Relaxed point defects in LiAl5Sb4Te2 (C2)

Each is one defect in a periodic cell, named by the atoms that it adds and removes. Nearby atoms may have rearranged, and its site needn't be the most stable one. Unless it was free, the lattice is the bulk crystal's, which may come from another functional.

Li in place of one Sb atom (Al20Li5Sb15Te8, charge -4), loosely relaxed in r2SCAN+rVV10:
48
Lattice="11.0724 3.0703 -0.003 -4.1308 -3.0703 -10.3111 0 12.2812 0" pbc="T T T"
Al 6.939 0.219 -10.264
Al 6.894 6.258 -10.24
Sb 4.684 7.676 -9.907
Sb 4.774 1.709 -9.746
Li 2.621 -0.027 -9.543
Li 2.589 6.069 -9.422
Te 0.436 7.635 -8.909
Te 0.514 1.585 -8.829
Al -1.741 6.177 -8.566
Al -1.665 0.07 -8.505
Sb 7.225 4.627 -8.083
Sb 7.293 10.908 -8.033
Al 5.187 9.18 -7.811
Li 5.028 0.043 -7.725
Te 2.971 10.602 -7.322
Te 3.086 4.54 -7.222
Al 5.446 2.698 -7.054
Al 0.812 9.174 -6.803
Al 0.913 3.059 -6.657
Sb -1.304 -1.536 -6.372
Sb -1.211 4.684 -6.392
Al 7.775 6.135 -5.978
Al 7.162 12.782 -5.827
Sb 5.591 7.664 -5.586
Al 4.536 0.943 -5.247
Al 3.429 6.105 -5.095
Sb 1.56 1.467 -4.654
Sb 1.32 7.7 -4.619
Al -0.701 0.07 -4.311
Al -0.878 6.216 -4.229
Al 6.098 2.623 -4.125
Sb 8.11 4.544 -3.867
Sb 8.086 10.89 -3.922
Al 6.037 9.227 -3.439
Te 3.93 4.535 -3.024
Te 3.911 10.722 -3.027
Al 1.715 3.071 -2.526
Al 1.787 9.241 -2.437
Sb -0.398 4.672 -2.103
Sb -0.33 10.858 -2.105
Al 8.588 6.1 -1.706
Al 8.593 12.345 -1.71
Te 6.492 1.619 -1.508
Te 6.447 7.641 -1.362
Li 4.326 6.071 -0.809
Li 4.426 12.274 -0.844
Sb 2.272 1.599 -0.365
Sb 2.19 7.646 -0.356

Li in place of one Sb atom (Al20Li5Sb15Te8, charge +1, atomic moments summing to 0.3 μB), relaxed in r2SCAN+rVV10:
48
Lattice="11.0724 3.0703 -0.003 -4.1308 -3.0703 -10.3111 0 12.2812 0" pbc="T T T"
Al -3.818 -2.419 -10.083
Sb 4.743 1.578 -9.926
Sb 4.607 7.755 -9.912
Li 2.549 0.037 -9.485
Li 2.441 6.165 -9.307
Te 0.298 7.932 -9.088
Te 0.201 1.292 -8.998
Al -2.06 -0.306 -8.741
Al -1.76 6.241 -8.659
Sb 7.184 4.682 -8.224
Sb 7.25 10.927 -8.185
Al 5.103 3.094 -7.81
Al 5.18 9.267 -7.835
Te 2.87 4.497 -7.256
Te 2.979 10.736 -7.288
Al 0.673 2.901 -6.899
Al 0.788 9.229 -6.827
Sb -1.272 4.69 -6.501
Sb -1.315 -1.48 -6.403
Al 7.72 6.147 -6.067
Al 7.705 12.256 -5.946
Sb 5.55 1.535 -5.651
Sb 5.543 7.662 -5.691
Al 3.422 0.009 -5.162
Al 3.382 6.119 -5.153
Sb 1.276 1.524 -4.7
Sb 1.277 7.709 -4.696
Al -0.834 6.128 -4.283
Al -0.883 0.054 -4.248
Sb 8.077 4.716 -3.848
Sb 8.15 10.831 -3.754
Al 6.012 3.062 -3.538
Al 6.036 9.158 -3.543
Te 3.845 4.566 -3.016
Te 3.858 10.746 -3.002
Al 1.636 9.245 -2.488
Al 1.714 2.948 -2.44
Sb -0.347 4.672 -2.107
Sb -0.233 11.109 -1.972
Al 8.559 6.265 -1.688
Al 8.709 12.533 -1.631
Te 6.346 1.565 -1.387
Te 6.375 7.77 -1.337
Li 6.145 11.022 -1.109
Li 4.312 6.083 -0.783
Li 3.522 12.993 -0.749
Sb 2.192 7.7 -0.429
Al 10.999 9.433 -0.019

Li in place of one Sb atom (Al20Li5Sb15Te8, charge +3, atomic moments summing to 0.3 μB), relaxed in r2SCAN+rVV10:
48
Lattice="11.0724 3.0703 -0.003 -4.1308 -3.0703 -10.3111 0 12.2812 0" pbc="T T T"
Al 6.429 -0.063 -10.214
Sb 4.575 1.698 -9.929
Sb 4.575 7.72 -9.924
Li 2.56 -0.05 -9.496
Li 2.422 6.134 -9.304
Te 0.311 7.92 -9.109
Te 0.505 1.582 -8.882
Al -1.709 6.215 -8.682
Sb 7.156 4.775 -8.24
Al -1.658 0.425 -8.118
Sb 7.241 10.809 -8.137
Al 5.177 3.056 -7.765
Al 5.139 9.187 -7.822
Te 3.002 10.739 -7.298
Te 3.007 4.58 -7.224
Al 0.863 9.203 -6.865
Al 0.842 3.1 -6.737
Sb -1.249 4.721 -6.485
Sb -1.26 -1.517 -6.409
Al 7.719 6.21 -6.05
Al 7.662 12.312 -6.001
Sb 5.521 7.657 -5.668
Sb 5.528 1.537 -5.619
Al 3.409 -0.002 -5.165
Al 3.41 6.13 -5.096
Sb 1.281 7.691 -4.721
Sb 1.292 1.527 -4.643
Al -0.908 0.092 -4.284
Al -0.851 6.159 -4.29
Sb 8.058 4.718 -3.871
Sb 8.103 10.816 -3.85
Al 6.011 9.168 -3.577
Al 6.004 3.064 -3.516
Te 3.86 4.575 -2.966
Te 3.834 10.737 -3.016
Al 1.699 3.042 -2.476
Al 1.675 9.169 -2.52
Sb -0.354 10.886 -2.171
Sb -0.366 4.704 -2.115
Al 8.537 6.306 -1.766
Al 8.599 12.403 -1.716
Te 6.325 1.536 -1.393
Te 6.372 7.806 -1.367
Li 6.173 10.902 -1.135
Li 3.723 12.749 -0.92
Li 4.34 6.146 -0.808
Sb 2.205 7.683 -0.436
Al 10.989 9.489 -0.072

Li in place of one Sb atom (Al20Li5Sb15Te8, charge -1, atomic moments summing to 0.5 μB), loosely relaxed in r2SCAN+rVV10:
48
Lattice="11.0724 3.0703 -0.003 -4.1308 -3.0703 -10.3111 0 12.2812 0" pbc="T T T"
Al -4.073 -2.793 -10.215
Al 6.874 6.443 -10.209
Sb 4.605 7.839 -9.881
Li 2.632 -0.083 -9.747
Sb 4.781 1.683 -9.649
Li 2.569 6.153 -9.454
Te 0.551 1.528 -8.892
Te 0.505 7.772 -8.848
Al -1.669 0.104 -8.54
Al -1.624 6.205 -8.52
Sb 7.293 4.78 -8.095
Sb 7.352 10.885 -8.077
Al 5.231 9.248 -7.748
Li 5.222 0.269 -7.322
Al 5.327 3.128 -7.291
Te 3.032 4.625 -7.259
Te 3.039 10.786 -7.176
Al 0.925 3.023 -6.761
Al 0.854 9.22 -6.689
Sb -1.221 -1.45 -6.365
Sb -1.155 4.658 -6.369
Al 7.774 6.183 -5.899
Al 7.684 12.405 -5.84
Sb 5.572 7.683 -5.585
Al 5.732 1.657 -5.056
Al 3.434 6.122 -5.066
Al 3.577 0.141 -4.936
Sb 1.313 1.56 -4.575
Sb 1.357 7.72 -4.559
Al -0.83 0.047 -4.199
Al -0.76 6.134 -4.196
Sb 8.195 10.725 -3.832
Sb 8.147 4.663 -3.715
Al 6.071 9.163 -3.434
Te 3.974 4.412 -3.183
Te 3.917 10.696 -2.88
Al 1.758 3.145 -2.439
Al 1.705 9.231 -2.363
Te 6.502 1.75 -2.217
Sb -0.344 4.733 -1.997
Sb -0.346 10.894 -2.02
Al 8.566 12.4 -1.78
Al 8.608 6.224 -1.565
Te 6.388 7.657 -1.307
Li 4.278 5.969 -0.934
Li 4.59 12.424 -0.825
Sb 2.332 1.6 -0.359
Sb 2.252 7.685 -0.311

Li in place of one Sb atom (Al20Li5Sb15Te8, charge -3, atomic moments summing to 0.3 μB), loosely relaxed in r2SCAN+rVV10:
48
Lattice="11.0724 3.0703 -0.003 -4.1308 -3.0703 -10.3111 0 12.2812 0" pbc="T T T"
Al 6.942 0.192 -10.275
Al 6.923 6.3 -10.286
Sb 4.68 1.62 -9.882
Sb 4.683 7.664 -9.915
Li 2.542 6.123 -9.483
Li 2.565 -0.074 -9.396
Te 0.415 7.656 -8.895
Te 0.456 1.528 -8.79
Al -1.703 6.118 -8.565
Al -1.725 0.027 -8.515
Sb 7.212 4.672 -8.146
Sb 7.286 10.801 -8.103
Al 5.132 9.154 -7.8
Li 5.042 0.069 -7.686
Al 5.184 2.968 -7.584
Te 2.965 4.601 -7.259
Te 2.998 10.623 -7.205
Al 0.821 9.176 -6.796
Al 0.87 2.982 -6.611
Sb -1.302 -1.53 -6.359
Sb -1.243 4.625 -6.377
Al 7.713 6.11 -5.976
Al 7.431 12.437 -5.899
Sb 5.569 7.651 -5.581
Al 5.25 1.492 -5.48
Al 3.423 6.113 -5.097
Sb 1.688 1.388 -4.685
Sb 1.297 7.681 -4.621
Al -0.653 0.091 -4.3
Al -0.872 6.167 -4.231
Sb 8.149 4.57 -3.85
Sb 8.081 10.796 -3.844
Al 6.013 2.912 -3.579
Al 5.969 9.196 -3.418
Te 3.881 10.715 -3.075
Te 3.873 4.59 -2.944
Al 1.689 2.987 -2.551
Al 1.791 9.24 -2.449
Sb -0.36 4.663 -2.104
Sb -0.344 10.848 -2.109
Al 8.596 6.161 -1.754
Al 8.596 12.343 -1.7
Te 6.434 7.624 -1.357
Te 6.447 1.554 -1.325
Li 4.342 12.191 -0.867
Li 4.345 6.071 -0.716
Sb 2.252 1.57 -0.365
Sb 2.224 7.655 -0.382

Al in place of one Te atom (Al21Li4Sb16Te7, charge +1), relaxed in r2SCAN+rVV10:
48
Lattice="11.0724 3.0703 -0.003 -4.1308 -3.0703 -10.3111 0 12.2812 0" pbc="T T T"
Al 6.866 6.231 -10.198
Sb 4.596 1.508 -9.86
Sb 4.678 7.682 -9.895
Li 2.588 6.102 -9.472
Li 2.333 0.063 -9.408
Al -0.431 2.29 -9.052
Al -1.628 0.002 -8.906
Te 0.519 7.646 -8.842
Al -1.641 6.215 -8.401
Sb 7.283 10.825 -8.201
Sb 7.337 4.597 -8.12
Al 5.25 2.966 -7.773
Al 5.255 9.158 -7.809
Te 3.124 4.571 -7.316
Te 3.048 10.679 -7.28
Al 0.906 3.116 -6.981
Al 0.895 9.158 -6.737
Sb -1.154 -1.427 -6.595
Sb -1.177 4.666 -6.28
Al 7.831 12.32 -6.092
Al 7.821 6.091 -5.973
Sb 5.628 1.451 -5.599
Sb 5.649 7.608 -5.642
Al 3.526 6.061 -5.171
Al 3.478 12.212 -5.13
Sb 1.344 1.52 -4.835
Sb 1.409 7.602 -4.613
Al -0.75 -0.059 -4.342
Al -0.798 6.177 -4.149
Sb 8.18 10.855 -3.887
Sb 8.211 4.58 -3.818
Al 6.156 9.171 -3.564
Al 6.143 2.949 -3.481
Te 3.908 4.41 -3.095
Te 3.954 10.625 -2.99
Al 1.677 2.948 -2.588
Al 1.83 9.055 -2.411
Sb -0.29 10.728 -2.152
Sb -0.301 4.655 -2.054
Al 8.666 6.137 -1.679
Al 8.62 12.321 -1.695
Li 4.314 6.464 -1.524
Te 6.569 7.736 -1.412
Te 6.458 13.816 -1.314
Li 4.411 12.171 -0.792
Sb 2.182 1.366 -0.552
Sb 2.26 7.545 -0.102
Al 10.977 3.196 -0.038

Al in place of one Te atom (Al21Li4Sb16Te7, charge -3), loosely relaxed in r2SCAN+rVV10:
48
Lattice="11.0724 3.0703 -0.003 -4.1308 -3.0703 -10.3111 0 12.2812 0" pbc="T T T"
Sb 4.626 1.53 -9.965
Sb 4.731 7.706 -9.915
Li 2.529 -0.11 -9.593
Li 2.62 6.144 -9.421
Te 0.454 7.658 -8.95
Te 0.468 1.494 -8.9
Al -1.722 0.009 -8.666
Al -1.741 6.176 -8.637
Sb 7.248 4.671 -8.211
Sb 7.268 10.884 -8.196
Al 5.173 2.999 -7.847
Al 5.274 9.175 -7.808
Te 3.003 4.513 -7.285
Te 3.022 10.664 -7.323
Al 0.878 2.96 -6.777
Al 0.836 9.127 -6.802
Sb -1.211 -1.472 -6.471
Sb -1.215 4.623 -6.485
Al 7.734 6.134 -6.03
Al 7.73 12.333 -6.038
Sb 5.514 7.579 -5.681
Sb 5.583 1.559 -5.61
Al 3.461 -0.007 -5.207
Al 3.566 5.793 -4.814
Sb 1.402 7.576 -4.74
Sb 1.368 1.533 -4.596
Al -0.809 0.037 -4.303
Al -0.794 6.123 -4.307
Sb 8.089 4.581 -3.897
Sb 8.152 10.771 -3.927
Al 6.067 9.134 -3.611
Al 5.71 3.272 -3.458
Te 3.883 10.659 -3.083
Al 2.01 3.257 -2.558
Al 1.683 9.12 -2.567
Al 3.97 4.838 -2.545
Sb -0.325 4.616 -2.176
Sb -0.361 10.803 -2.161
Al 8.614 6.169 -1.798
Al 8.584 12.305 -1.747
Te 6.436 13.764 -1.51
Te 6.584 7.835 -1.407
Li 4.328 12.257 -0.858
Sb 2.19 1.55 -0.479
Li 4.575 6.365 -0.545
Sb 2.258 7.658 -0.436
Al -0.003 6.282 -0.068
Al 11.042 3.279 -0.049

Te in place of one Sb atom (Al50Li10Sb39Te21, charge +1), relaxed in r2SCAN+rVV10:
120
Lattice="-11.0724 9.2109 0.003 4.1308 9.2109 10.3111 6.9416 12.2812 -10.3142" pbc="T T T"
Sb 4.667 13.81 -9.91
Al -1.674 18.469 -8.611
Sb -3.781 20.046 -8.197
Al 5.244 15.315 -7.843
Te 3.041 10.667 -7.292
Te 3.047 16.813 -7.276
Al 0.866 15.305 -6.797
Al 0.864 21.428 -6.798
Sb -1.208 23.066 -6.451
Sb -1.216 16.926 -6.45
Al -3.319 15.349 -6.03
Al -3.303 21.476 -6.03
Sb 5.605 13.785 -5.663
Sb -5.479 16.867 -5.645
Al 3.496 12.227 -5.166
Al 3.465 18.396 -5.162
Sb 1.352 7.634 -4.666
Sb 1.348 13.756 -4.673
Sb 1.339 19.929 -4.654
Al -0.837 12.268 -4.291
Al -0.82 18.413 -4.289
Al -0.816 24.549 -4.285
Sb -2.932 13.85 -3.874
Sb 8.161 16.932 -3.863
Sb -2.92 19.996 -3.854
Al -4.999 12.21 -3.513
Al 6.098 15.283 -3.529
Al -4.988 18.359 -3.506
Te 3.898 10.672 -3.025
Te -7.167 13.732 -3.024
Te 3.916 16.812 -3.017
Te 3.902 22.951 -3.025
Al 1.678 15.38 -2.579
Al 1.706 3.027 -2.48
Al 1.715 9.151 -2.481
Al 1.696 21.465 -2.481
Sb -0.344 4.687 -2.12
Sb -0.334 10.822 -2.133
Sb -0.37 16.986 -2.092
Sb -0.354 23.123 -2.108
Al -2.464 9.251 -1.697
Al -2.473 15.386 -1.721
Al 8.629 18.47 -1.703
Al -2.458 21.538 -1.697
Te -4.635 10.727 -1.399
Te 6.421 13.803 -1.402
Te -4.633 16.867 -1.393
Te 6.447 19.939 -1.403
Li -6.705 9.134 -0.824
Li 4.309 12.265 -0.838
Li -6.702 15.273 -0.824
Li 4.371 18.366 -0.82
Li 4.37 24.489 -0.821
Sb 2.281 7.66 -0.406
Sb -8.789 10.741 -0.404
Te 2.155 13.901 -0.386
Sb 2.286 19.971 -0.404
Sb 2.284 26.094 -0.402
Al 0.006 0.222 0.002
Al 0 6.354 -0.004
Al -0.109 12.414 0.024
Al 0.005 18.681 0
Al 0.006 24.788 0.003
Sb -2.275 7.667 0.403
Sb -2.293 13.835 0.413
Sb -2.289 19.955 0.411
Sb -2.274 26.095 0.404
Li -4.368 6.069 0.83
Li -4.378 12.208 0.828
Li 6.721 15.275 0.825
Li -4.394 18.371 0.824
Li 6.706 21.424 0.821
Te -6.438 7.657 1.407
Te 4.606 10.771 1.374
Te -6.443 13.801 1.407
Te 4.639 16.858 1.392
Te 4.639 23.012 1.414
Al 2.468 9.239 1.697
Al -8.618 12.321 1.703
Al 2.454 21.551 1.704
Al 2.456 15.461 1.814
Sb 0.352 4.694 2.111
Sb 0.36 10.818 2.139
Sb 0.315 16.991 2.107
Sb 0.346 23.122 2.118
Al -1.719 9.164 2.481
Al -1.725 15.316 2.507
Al -1.694 21.456 2.481
Al -1.692 27.593 2.477
Te -3.904 10.675 3.034
Te -3.919 16.828 3.027
Te -3.891 22.957 3.035
Al 5.024 12.211 3.515
Al -6.079 15.285 3.521
Al 5.002 18.361 3.523
Sb 2.921 19.991 3.85
Sb 2.926 7.717 3.864
Sb 2.926 13.824 3.874
Al 0.824 6.128 4.278
Al 0.799 12.271 4.305
Al 0.816 18.415 4.293
Sb -1.335 7.645 4.667
Sb -1.355 13.789 4.676
Sb -1.346 19.924 4.656
Al -3.481 12.239 5.165
Al -3.469 18.381 5.163
Al -3.456 24.517 5.167
Sb -5.599 13.788 5.658
Sb -5.6 19.918 5.654
Al 3.314 9.193 6.035
Al 3.315 15.344 6.034
Sb 1.213 16.922 6.449
Sb 1.214 10.78 6.459
Al -0.866 9.151 6.803
Al -0.866 15.292 6.81
Te -3.04 16.809 7.283
Al -5.236 15.312 7.839
Sb -7.279 16.976 8.206
Al 1.674 12.329 8.615
Te -0.504 13.799 8.916

Sb in place of one Te atom (Al50Li10Sb41Te19, charge -1), relaxed in r2SCAN+rVV10:
120
Lattice="-11.0724 9.2109 0.003 4.1308 9.2109 10.3111 6.9416 12.2812 -10.3142" pbc="T T T"
Sb 4.673 13.828 -9.902
Al -1.677 18.459 -8.601
Sb -3.781 20.046 -8.195
Al 5.221 15.318 -7.809
Te 3.035 10.677 -7.275
Te 3.039 16.834 -7.283
Al 0.894 15.288 -6.785
Al 0.858 21.427 -6.787
Sb -1.214 23.067 -6.455
Sb -1.194 16.922 -6.443
Al -3.31 15.354 -6.022
Al -3.324 21.489 -6.024
Sb 5.611 13.801 -5.631
Sb -5.477 16.869 -5.648
Al 3.474 12.273 -5.16
Al 3.491 18.31 -5.055
Sb 1.345 7.652 -4.651
Sb 1.359 19.915 -4.681
Sb 1.344 13.798 -4.635
Al -0.805 12.278 -4.288
Al -0.802 18.413 -4.272
Al -0.83 24.556 -4.284
Sb -2.916 13.856 -3.859
Sb 8.138 16.901 -3.871
Sb -2.909 19.993 -3.866
Al -4.992 12.222 -3.52
Al 5.982 15.35 -3.482
Al -4.991 18.373 -3.511
Te 3.903 10.683 -3.035
Te -7.175 13.739 -3.033
Te 3.908 22.942 -3.033
Sb 3.927 16.882 -2.907
Al 1.694 3.032 -2.485
Al 1.706 9.186 -2.475
Al 1.801 15.381 -2.492
Al 1.701 21.435 -2.499
Sb -0.35 4.7 -2.112
Sb -0.351 10.842 -2.112
Sb -0.335 16.955 -2.12
Sb -0.338 23.108 -2.125
Al -2.451 9.254 -1.705
Al -2.448 15.409 -1.704
Al 8.608 18.457 -1.733
Al -2.457 21.538 -1.706
Te -4.635 10.728 -1.405
Te 6.455 13.786 -1.417
Te -4.643 16.866 -1.404
Te 6.474 19.98 -1.393
Li -6.712 9.142 -0.829
Li 4.363 12.231 -0.829
Li -6.715 15.281 -0.826
Li 4.395 18.41 -0.777
Li 4.362 24.489 -0.829
Sb 2.272 7.678 -0.402
Sb -8.798 10.751 -0.401
Sb 2.256 13.814 -0.417
Sb 2.277 19.963 -0.401
Sb 2.273 26.096 -0.407
Al -0.004 0.221 0
Al -0.004 6.363 0.01
Al 0.001 12.513 0.003
Al 0.004 18.631 -0.021
Al -0.008 24.778 -0.011
Sb -2.281 7.68 0.409
Sb -2.29 13.812 0.401
Sb -2.269 19.948 0.398
Sb -2.281 26.1 0.394
Li -4.372 6.074 0.825
Li -4.38 12.213 0.826
Li 6.695 15.282 0.801
Li -4.37 18.357 0.818
Li 6.711 21.444 0.841
Te -6.446 7.662 1.402
Te 4.629 10.734 1.396
Te -6.452 13.804 1.408
Te 4.633 16.878 1.412
Te 4.623 23.016 1.406
Al 2.449 9.264 1.705
Al -8.636 12.334 1.713
Al 2.457 15.389 1.68
Al 2.443 21.544 1.698
Sb 0.332 4.702 2.128
Sb 0.335 10.836 2.106
Sb 0.353 16.974 2.106
Sb 0.342 23.131 2.122
Al -1.697 9.165 2.498
Al -1.701 15.318 2.469
Al -1.703 21.456 2.467
Al -1.708 27.6 2.472
Te -3.905 10.671 3.027
Te -3.908 16.814 3.025
Te -3.904 22.961 3.022
Al 4.992 12.226 3.507
Al -6.085 15.294 3.524
Al 4.993 18.362 3.52
Sb 2.912 7.716 3.857
Sb 2.915 13.861 3.853
Sb 2.916 20.002 3.859
Al 0.805 6.137 4.304
Al 0.818 12.267 4.275
Al 0.818 18.411 4.272
Sb -1.37 7.63 4.656
Sb -1.346 13.785 4.65
Sb -1.346 19.929 4.655
Al -3.468 12.235 5.159
Al -3.475 18.386 5.151
Al -3.472 24.53 5.152
Sb -5.597 13.776 5.648
Sb -5.607 19.925 5.646
Al 3.303 9.196 6.028
Al 3.314 15.34 6.024
Sb 1.203 10.785 6.445
Sb 1.21 16.926 6.444
Al -0.863 9.13 6.778
Al -0.863 15.286 6.789
Te -3.042 16.809 7.276
Al -5.247 15.311 7.828
Sb -7.291 16.974 8.202
Al 1.675 12.323 8.606
Te -0.506 13.8 8.907

Li in place of one Al atom (Al49Li11Sb40Te20, charge -2), relaxed in r2SCAN+rVV10:
120
Lattice="-11.0724 9.2109 0.003 4.1308 9.2109 10.3111 6.9416 12.2812 -10.3142" pbc="T T T"
Sb 4.673 13.846 -9.886
Al -1.708 18.496 -8.59
Sb -3.812 20.061 -8.169
Al 5.281 15.301 -7.762
Te 3.023 10.645 -7.368
Te 3.04 16.808 -7.28
Al 0.877 21.44 -6.788
Al 0.851 15.282 -6.713
Sb -1.217 16.95 -6.452
Sb -1.193 23.068 -6.451
Al -3.324 15.372 -6.016
Al -3.364 21.564 -6.018
Sb 5.524 13.759 -5.645
Sb -5.475 16.893 -5.64
Li 3.467 12.093 -5.161
Al -7.596 15.352 -5.152
Al 3.473 18.36 -5.157
Sb 1.355 7.684 -4.669
Sb 1.42 13.767 -4.668
Sb 1.349 19.919 -4.662
Al -0.761 12.353 -4.295
Al -0.85 18.435 -4.278
Al -0.819 24.561 -4.286
Sb -2.92 13.861 -3.861
Sb 8.162 16.943 -3.857
Sb -2.955 20.01 -3.879
Al 6.088 15.275 -3.601
Al -4.993 12.245 -3.512
Al -5.051 18.384 -3.461
Te 3.93 10.655 -2.959
Te -7.174 13.756 -3.026
Te 3.908 16.809 -3.034
Te 3.914 22.954 -3.032
Al 1.706 3.049 -2.467
Al 1.788 9.205 -2.472
Al 1.659 15.31 -2.549
Al 1.703 21.451 -2.486
Sb -0.346 4.714 -2.121
Sb -0.314 10.843 -2.146
Sb -0.346 17.007 -2.106
Sb -0.341 23.111 -2.124
Al -2.419 9.284 -1.709
Al -2.436 15.399 -1.703
Al 8.631 18.466 -1.7
Al -2.474 21.543 -1.727
Te -4.62 10.74 -1.405
Te 6.448 13.83 -1.429
Te -4.605 16.849 -1.382
Te 6.45 19.95 -1.41
Li -6.699 9.158 -0.815
Li 4.378 12.226 -0.832
Li -6.706 15.297 -0.818
Li 4.367 18.354 -0.84
Li 4.372 24.5 -0.815
Sb 2.258 7.667 -0.395
Sb -8.795 10.759 -0.39
Sb 2.269 13.834 -0.44
Sb 2.283 19.974 -0.394
Sb 2.292 26.117 -0.397
Al -0.005 0.231 0.032
Al -0.002 6.369 0.012
Al 0.021 12.494 -0.027
Al -0.004 18.665 -0.002
Al 0.023 24.772 -0.014
Sb -2.281 7.693 0.401
Sb -2.251 13.812 0.406
Sb -2.274 19.986 0.407
Sb -2.238 26.074 0.39
Li -4.363 6.078 0.848
Li -4.353 12.224 0.826
Li 6.711 15.294 0.803
Li -4.36 18.37 0.821
Li 6.704 21.434 0.825
Te -6.444 7.668 1.411
Te 4.643 10.752 1.411
Te -6.424 13.815 1.413
Te 4.606 16.846 1.381
Te 4.634 23.045 1.424
Al 2.47 9.261 1.696
Al -8.612 12.344 1.721
Al 2.442 15.387 1.676
Al 2.482 21.544 1.728
Sb 0.349 4.712 2.108
Sb 0.363 10.845 2.109
Sb 0.354 16.995 2.116
Sb 0.368 23.128 2.122
Al -1.684 9.182 2.48
Al -1.688 15.327 2.473
Al 9.3 18.404 2.465
Al -1.693 21.482 2.48
Te -3.885 10.685 3.035
Te -3.893 16.83 3.035
Te -3.899 22.974 3.034
Al 5.005 12.235 3.523
Al -6.068 15.306 3.525
Al 5.06 18.377 3.456
Sb 2.928 7.729 3.864
Sb 2.924 13.869 3.858
Sb 2.964 20.002 3.878
Al 0.829 6.134 4.283
Al 0.832 12.276 4.283
Al 0.852 18.436 4.28
Sb -1.345 7.645 4.655
Sb -1.332 13.799 4.663
Sb -1.328 19.94 4.661
Al -3.46 12.256 5.164
Al -3.455 18.402 5.161
Sb -5.591 13.797 5.659
Sb -5.59 19.938 5.664
Al 3.32 9.208 6.036
Al 3.341 15.368 6.017
Sb 1.216 10.795 6.456
Sb 1.222 16.939 6.451
Al -0.852 9.143 6.788
Al -0.849 15.303 6.802
Te -3.032 16.823 7.287
Al -5.241 15.327 7.844
Sb -7.283 16.997 8.215
Al 1.69 12.333 8.624
Te -0.495 13.813 8.916
